Relaxed crystal structures

MoGa5 (I4/mcm), relaxed in r2SCAN:
{"group": "I4/mcm", "cell": {"a": 6.523, "c": 10.061}, "sites": [["Mo", "4a", 0, 0, 0.25], ["Ga", "4c", 0, 0, 0], ["Ga", "16l", 0.1519, 0.6519, 0.1484]]}

MoGa5 (I4/m), relaxed in r2SCAN:
{"group": "I4/m", "cell": {"a": 12.984, "c": 5.246}, "sites": [["Mo", "8h", 0.2609, 0.0795, 0], ["Ga", "8h", 0.0743, 0.1406, 0], ["Ga", "8h", 0.2297, 0.0595, 0.5], ["Ga", "8f", 0.25, 0.25, 0.25], ["Ga", "16i", 0.4356, 0.127, 0.2512]]}

NbMoGa8 (Pm-3m), relaxed in r2SCAN:
{"group": "Pm-3m", "cell": {"a": 5.927}, "sites": [["Nb", "1a", 0, 0, 0], ["Mo", "1b", 0.5, 0.5, 0.5], ["Ga", "8g", 0.2537, 0.2537, 0.2537]]}

Mo2ZnGa7 (R-3m), relaxed in r2SCAN:
{"group": "R-3m", "cell": {"a": 8.231, "c": 10.231}, "sites": [["Mo", "6c", 0, 0, 0.2542], ["Zn", "3a", 0, 0, 0], ["Ga", "3b", 0, 0, 0.5], ["Ga", "9d", 0.5, 0, 0.5], ["Ga", "9e", 0.5, 0, 0]]}

In4GaPb5 (P4/m), relaxed in r2SCAN:
{"group": "P4/m", "cell": {"a": 8.013, "c": 4.385}, "sites": [["Ga", "1a", 0, 0, 0], ["Pb", "4j", 0.1847, 0.4055, 0], ["Pb", "1d", 0.5, 0.5, 0.5], ["In", "4k", 0.2688, 0.1047, 0.5]]}

V4ZnGa9 (Cmmm), relaxed in r2SCAN:
{"group": "Cmmm", "cell": {"a": 12.712, "b": 12.546, "c": 2.704}, "sites": [["Zn", "2a", 0, 0, 0], ["Ga", "2b", 0.5, 0, 0], ["V", "4h", 0.1844, 0, 0.5], ["V", "4j", 0, 0.3184, 0.5], ["Ga", "8p", 0.1147, 0.1732, 0], ["Ga", "8p", 0.3233, 0.1193, 0]]}

Nb4ZnGa9 (Cmmm), relaxed in PBEsol:
{"group": "Cmmm", "cell": {"a": 12.984, "b": 12.834, "c": 2.803}, "sites": [["Zn", "2a", 0, 0, 0], ["Ga", "2b", 0.5, 0, 0], ["Nb", "4h", 0.1844, 0, 0.5], ["Nb", "4j", 0, 0.3178, 0.5], ["Ga", "8p", 0.1139, 0.172, 0], ["Ga", "8p", 0.3249, 0.1179, 0]]}

LiTcGa2 (Fm-3m), relaxed in r2SCAN:
{"group": "Fm-3m", "cell": {"a": 6.05}, "sites": [["Tc", "4a", 0, 0, 0], ["Li", "4b", 0.5, 0.5, 0.5], ["Ga", "8c", 0.25, 0.25, 0.25]]}

InGaPb2 (P4/nmm), relaxed in r2SCAN:
{"group": "P4/nmm", "origin": 2, "cell": {"a": 3.726, "c": 15.779}, "sites": [["Ga", "2a", 0.75, 0.25, 0], ["In", "2c", 0.25, 0.25, 0.1518], ["Pb", "2c", 0.75, 0.75, 0.2843], ["Pb", "2c", 0.25, 0.25, 0.4284]]}

NaCaGa4P4 (P-3m1), relaxed in PBEsol:
{"group": "P-3m1", "cell": {"a": 3.823, "c": 16.316}, "sites": [["Na", "1a", 0, 0, 0], ["Ca", "1b", 0, 0, 0.5], ["P", "2d", "1/3", "2/3", 0.1242], ["Ga", "2d", "2/3", "1/3", 0.1734], ["Ga", "2d", "2/3", "1/3", 0.326], ["P", "2d", "1/3", "2/3", 0.3858]]}

Mo4Zn5Ga5 (Cmmm), relaxed in r2SCAN:
{"group": "Cmmm", "cell": {"a": 13.028, "b": 12.499, "c": 2.716}, "sites": [["Zn", "2a", 0, 0, 0], ["Ga", "2b", 0.5, 0, 0], ["Mo", "4h", 0.1806, 0, 0.5], ["Mo", "4j", 0, 0.3157, 0.5], ["Ga", "8p", 0.1174, 0.1747, 0], ["Zn", "8p", 0.3254, 0.1126, 0]]}

InGaPb2 (P4/nmm), relaxed in PBEsol:
{"group": "P4/nmm", "origin": 2, "cell": {"a": 3.666, "c": 15.868}, "sites": [["Ga", "2a", 0.75, 0.25, 0], ["In", "2c", 0.25, 0.25, 0.153], ["Pb", "2c", 0.75, 0.75, 0.2847], ["Pb", "2c", 0.25, 0.25, 0.428]]}

TlInGaPb3 (Pmmn), relaxed in r2SCAN:
{"group": "Pmmn", "origin": 2, "cell": {"a": 3.433, "b": 3.485, "c": 28.561}, "sites": [["Ga", "2b", 0.25, 0.75, 0.0217], ["In", "2a", 0.25, 0.25, 0.1029], ["Pb", "2a", 0.75, 0.75, 0.1846], ["Pb", "2a", 0.25, 0.25, 0.2746], ["Tl", "2a", 0.75, 0.75, 0.364], ["Pb", "2a", 0.25, 0.25, 0.4569]]}

TlInGaPb3 (P4/nmm), relaxed in r2SCAN:
{"group": "P4/nmm", "origin": 2, "cell": {"a": 3.462, "c": 28.197}, "sites": [["Ga", "2c", 0.25, 0.25, 0.9753], ["In", "2c", 0.25, 0.25, 0.0925], ["Pb", "2c", 0.25, 0.25, 0.8187], ["Pb", "2c", 0.25, 0.25, 0.2699], ["Tl", "2c", 0.25, 0.25, 0.6371], ["Pb", "2c", 0.25, 0.25, 0.4553]]}

Tl2In2GaPb5 (P4/mmm), relaxed in PBEsol:
{"group": "P4/mmm", "cell": {"a": 3.418, "c": 23.706}, "sites": [["Ga", "1a", 0, 0, 0], ["In", "2h", 0.5, 0.5, 0.0798], ["Pb", "2g", 0, 0, 0.1803], ["Tl", "2h", 0.5, 0.5, 0.2871], ["Pb", "2g", 0, 0, 0.3934], ["Pb", "1d", 0.5, 0.5, 0.5]]}

In4GaPb5 (P4/mmm), relaxed in PBEsol:
{"group": "P4/mmm", "cell": {"a": 3.497, "c": 22.173}, "sites": [["Ga", "1a", 0, 0, 0], ["In", "2h", 0.5, 0.5, 0.0792], ["In", "2g", 0, 0, 0.175], ["Pb", "2h", 0.5, 0.5, 0.2794], ["Pb", "2g", 0, 0, 0.3891], ["Pb", "1d", 0.5, 0.5, 0.5]]}

InGaPb2 (P2/c), relaxed in r2SCAN:
{"group": "P2/c", "cell": {"a": 4.999, "b": 18.838, "c": 4.621, "beta": 91.35}, "sites": [["In", "2e", 0, 0.1472, 0.25], ["In", "2f", 0.5, 0.8328, 0.25], ["Ga", "4g", 0.2509, 0.0338, 0.8854], ["Pb", "2e", 0, 0.4299, 0.25], ["Pb", "2e", 0, 0.7139, 0.25], ["Pb", "2f", 0.5, 0.2886, 0.25], ["Pb", "2f", 0.5, 0.5682, 0.25]]}
